Relaxed structures: P2/c ScTaO4(110) on Pnma K2SO4(010)

2 cells of ScTaO4(110) on 1 of K2SO4(010), with [1-10] along [100]; the film is strained by −0.5% and −3.1% in the plane and +2.0% along its normal. The learned potential PET-MAD placed the film on the substrate, for up to three pairs of terminations. DFT then relaxed up to 6 Å on each side of the interface, with the rest of the substrate held and the rest of the film rigid, and the same atoms of each slab alone.

The interface (28 K, 136 O, 14 S, 20 Sc and 20 Ta atoms), relaxed in r2SCAN+rVV10:
218
Lattice="7.3753 0 0 0 9.9218 0 0 0 53.76" pbc="T T F"
O 2.382 1.346 7.369
O 6.072 3.616 7.367
K 4.981 1.244 8.37
K 1.297 3.714 8.375
O 0.308 0.713 8.496
S 1.793 0.662 8.525
O 3.998 4.25 8.492
S 5.483 4.301 8.522
O 5.931 5.722 8.575
O 2.242 9.162 8.578
K 3.595 6.927 8.697
K 7.28 7.959 8.701
O 2.264 1.343 9.776
O 5.953 3.622 9.774
O 1.419 6.358 10.12
O 5.102 8.534 10.119
O 3.436 5.821 11.349
O 7.12 9.058 11.349
O 5.206 0.654 11.398
K 0.122 1.996 11.361
K 3.811 2.965 11.362
O 1.518 4.308 11.39
S 1.961 5.723 11.352
K 6.139 5.846 11.414
K 2.447 9.035 11.414
S 5.646 9.16 11.354
O 1.419 6.425 12.545
O 5.104 8.455 12.544
O 2.238 1.477 13.024
O 5.925 3.484 13.024
O 0.246 0.832 14.233
S 1.719 0.795 14.233
K 4.94 0.895 14.233
K 1.252 4.066 14.233
O 3.933 4.128 14.233
S 5.407 4.166 14.233
O 5.897 5.567 14.233
K 3.598 6.963 14.233
K 7.286 7.92 14.233
O 2.209 9.316 14.233
O 2.238 1.477 15.441
O 5.925 3.484 15.441
O 1.45 6.438 15.863
O 5.138 8.445 15.863
O 5.166 0.606 17.071
K 0.09 2.002 17.071
K 3.777 2.959 17.071
O 1.478 4.355 17.071
S 1.969 5.756 17.071
O 3.442 5.793 17.071
K 6.123 5.856 17.071
K 2.436 9.027 17.071
S 5.656 9.127 17.071
O 7.13 9.089 17.071
O 1.45 6.438 18.279
O 5.138 8.445 18.279
O 2.238 1.477 18.701
O 5.925 3.484 18.701
O 0.246 0.832 19.909
S 1.719 0.795 19.909
K 4.94 0.895 19.909
K 1.252 4.066 19.909
O 3.933 4.128 19.909
S 5.407 4.166 19.909
O 5.897 5.567 19.909
K 3.598 6.963 19.909
K 7.286 7.92 19.909
O 2.209 9.316 19.909
O 2.238 1.477 21.117
O 5.925 3.484 21.117
O 1.394 6.511 21.637
O 5.118 8.417 21.626
O 3.46 5.778 22.641
O 5.186 0.634 22.734
K 0.095 1.994 22.702
K 3.76 3 22.679
K 6.132 5.933 22.714
O 1.465 4.376 22.753
S 1.994 5.771 22.784
K 2.47 8.964 22.759
S 5.671 9.148 22.8
O 7.146 9.097 22.755
O 1.585 6.412 24.059
O 5.176 8.527 24.055
O 2.269 1.451 24.341
O 5.887 3.594 24.316
O 0.21 0.818 25.416
K 4.878 1.203 25.447
K 1.113 3.854 25.449
O 3.826 4.253 25.381
S 1.674 0.751 25.504
S 5.285 4.312 25.465
O 5.807 5.701 25.5
O 2.175 9.275 25.542
K 7.333 7.848 25.723
K 3.767 7.266 26.152
O 5.786 3.633 26.715
O 2.167 1.419 26.754
O 4.7 9.864 27.669
O 0.613 4.682 27.868
O 4.258 5.388 28.044
O 0.552 9.275 27.994
Ta 6.113 4.991 28.428
Sc 2.499 9.916 28.377
Ta 6.299 0.012 28.638
Sc 2.466 4.701 28.629
O 6.56 6.734 28.83
O 6.746 1.745 28.98
O 3.108 8.12 29.027
O 3.225 2.932 29.07
O 5.952 4.228 30.118
O 2.189 0.734 30.244
O 2.143 5.781 30.296
O 5.912 9.118 30.271
Ta 3.13 7.416 30.738
Ta 3.148 2.366 30.83
Sc 6.811 2.472 30.848
Sc 6.799 7.323 30.758
O 1.276 3.332 31.033
O 4.825 6.613 31.037
O 4.865 1.626 31.064
O 1.233 8.239 31.094
O 3.523 3.999 31.891
O 3.505 8.963 31.904
O 7.31 0.767 31.96
O 7.295 5.695 31.963
Ta 1.617 4.909 32.2
Sc 5.285 4.965 32.189
Ta 1.588 9.822 32.187
Sc 5.316 9.866 32.205
O 2.6 1.508 32.682
O 2.63 6.484 32.688
O 6.311 3.251 32.807
O 6.337 8.171 32.804
O 1.539 4.153 33.92
O 1.539 9.114 33.92
O 5.242 0.877 34.03
O 5.242 5.838 34.03
Sc 2.556 2.444 34.524
Ta 6.258 2.469 34.526
Sc 2.556 7.405 34.524
Ta 6.258 7.43 34.526
O 0.578 1.675 34.756
O 4.361 3.37 34.787
O 0.578 6.636 34.756
O 4.361 8.331 34.787
O 3.005 0.783 35.689
O 6.596 4.05 35.657
O 3.005 5.743 35.689
O 6.596 9.011 35.657
Sc 1.027 0.013 35.924
Ta 4.7 4.945 35.923
Sc 1.027 4.974 35.924
Ta 4.7 9.906 35.923
O 5.714 1.58 36.417
O 5.714 6.541 36.417
O 2.041 3.263 36.527
O 2.041 8.224 36.527
O 4.616 4.222 37.658
O 4.616 9.183 37.658
O 0.944 0.946 37.767
O 0.944 5.907 37.767
Ta 1.959 2.538 38.264
Sc 5.633 2.513 38.262
Ta 1.959 7.499 38.264
Sc 5.633 7.474 38.262
O 3.655 1.744 38.493
O 0.063 3.439 38.525
O 3.655 6.705 38.493
O 0.063 8.4 38.525
O 6.082 0.852 39.426
O 2.298 4.119 39.395
O 6.082 5.813 39.426
O 2.298 9.08 39.395
Ta 0.402 0.053 39.66
Sc 4.104 0.082 39.661
Ta 0.402 5.014 39.66
Sc 4.104 5.043 39.661
O 1.416 1.649 40.154
O 1.416 6.61 40.154
O 5.118 3.333 40.265
O 5.118 8.293 40.265
O 0.352 4.237 41.372
O 0.352 9.198 41.372
O 4.044 1.018 41.505
O 4.044 5.979 41.505
Sc 1.374 2.538 42.006
Ta 5.063 2.602 41.993
Sc 1.374 7.499 42.006
Ta 5.063 7.563 41.993
O 6.731 1.763 42.221
O 6.731 6.724 42.221
O 3.154 3.492 42.288
O 3.154 8.453 42.288
O 1.835 0.866 43.133
O 5.42 4.201 43.085
O 1.835 5.827 43.133
O 5.42 9.162 43.085
Sc 7.26 0.07 43.346
Sc 7.26 5.03 43.346
Ta 3.553 0.127 43.403
Ta 3.553 5.088 43.403
O 4.472 1.784 43.949
O 4.472 6.745 43.949
O 0.709 3.243 43.978
O 0.709 8.204 43.978
O 3.561 4.449 45.14
O 3.561 9.41 45.14
O 0.03 0.687 45.248
O 0.03 5.648 45.248
Ta 0.43 2.416 45.644
Ta 0.43 7.377 45.644
Sc 4.132 2.689 45.751
Sc 4.132 7.65 45.751
O 6.109 2.909 46.339
O 6.109 7.87 46.339
O 2.16 2.393 46.397
O 2.16 7.354 46.397

The strained slab of P2/c ScTaO4(110) alone (80 O, 20 Sc and 20 Ta atoms), relaxed in r2SCAN+rVV10:
120
Lattice="7.3753 0 0 0 9.9218 0 0 0 32" pbc="T T F"
O 4.52 0.118 6.685
O 4.519 5.078 6.686
O 0.573 4.562 6.754
O 0.573 9.524 6.754
Sc 2.546 4.793 7.334
Sc 2.546 9.754 7.334
Ta 6.246 0.086 7.443
Ta 6.246 5.046 7.443
O 6.643 1.811 7.855
O 6.643 6.772 7.855
O 3.107 3.036 7.963
O 3.107 7.998 7.963
O 2.216 0.727 9.146
O 5.965 4.238 9.111
O 2.216 5.688 9.146
O 5.965 9.199 9.111
Ta 3.12 2.396 9.702
Sc 6.788 2.449 9.748
Ta 3.12 7.357 9.702
Sc 6.788 7.41 9.748
O 4.84 1.655 9.964
O 1.252 3.278 10.011
O 4.84 6.616 9.964
O 1.252 8.238 10.011
O 3.523 3.989 10.811
O 3.523 8.95 10.811
O 7.32 0.76 10.875
O 7.32 5.721 10.875
Ta 1.611 4.877 11.097
Sc 5.3 4.945 11.092
Ta 1.61 9.838 11.097
Sc 5.3 9.905 11.092
O 2.623 1.508 11.587
O 2.623 6.469 11.587
O 6.321 3.245 11.72
O 6.321 8.206 11.72
O 1.548 4.152 12.828
O 1.548 9.113 12.828
O 5.251 0.876 12.938
O 5.251 5.837 12.938
Sc 2.565 2.443 13.432
Ta 6.266 2.468 13.434
Sc 2.565 7.404 13.432
Ta 6.266 7.429 13.434
O 0.587 1.674 13.664
O 4.37 3.369 13.695
O 0.587 6.635 13.664
O 4.37 8.33 13.695
O 3.014 0.782 14.597
O 6.605 4.049 14.565
O 3.014 5.743 14.597
O 6.605 9.01 14.565
Sc 1.036 0.012 14.832
Ta 4.709 4.944 14.831
Sc 1.036 4.973 14.832
Ta 4.709 9.905 14.831
O 5.723 1.579 15.325
O 5.723 6.54 15.325
O 2.049 3.262 15.435
O 2.049 8.223 15.435
O 4.625 4.221 16.566
O 4.625 9.182 16.566
O 0.953 0.945 16.675
O 0.953 5.906 16.675
Ta 1.968 2.538 17.171
Sc 5.642 2.512 17.17
Ta 1.968 7.498 17.171
Sc 5.642 7.473 17.17
O 3.664 1.743 17.401
O 0.071 3.439 17.433
O 3.664 6.704 17.401
O 0.071 8.399 17.433
O 6.091 0.851 18.334
O 2.307 4.119 18.303
O 6.091 5.812 18.334
O 2.307 9.079 18.303
Ta 0.41 0.052 18.568
Sc 4.113 0.081 18.57
Ta 0.41 5.013 18.568
Sc 4.113 5.042 18.57
O 1.425 1.648 19.062
O 1.425 6.609 19.062
O 5.126 3.332 19.173
O 5.126 8.293 19.173
O 0.36 4.237 20.28
O 0.36 9.197 20.28
O 4.052 1.017 20.413
O 4.052 5.978 20.413
Sc 1.382 2.538 20.914
Ta 5.071 2.601 20.901
Sc 1.382 7.498 20.914
Ta 5.071 7.562 20.901
O 6.74 1.762 21.129
O 6.74 6.723 21.129
O 3.163 3.491 21.196
O 3.163 8.452 21.196
O 1.844 0.865 22.041
O 5.429 4.2 21.993
O 1.844 5.826 22.041
O 5.429 9.161 21.993
Ta 3.561 0.126 22.311
Sc 7.268 0.069 22.253
Sc 7.268 5.029 22.253
Ta 3.561 5.087 22.311
O 4.481 1.783 22.857
O 0.717 3.242 22.886
O 4.481 6.744 22.857
O 0.717 8.203 22.886
O 3.57 4.449 24.048
O 3.57 9.409 24.048
O 0.039 0.686 24.156
O 0.039 5.647 24.156
Ta 0.439 2.415 24.552
Ta 0.439 7.376 24.552
Sc 4.14 2.688 24.659
Sc 4.14 7.649 24.659
O 6.117 2.908 25.247
O 6.117 7.869 25.247
O 2.169 2.392 25.305
O 2.169 7.353 25.305
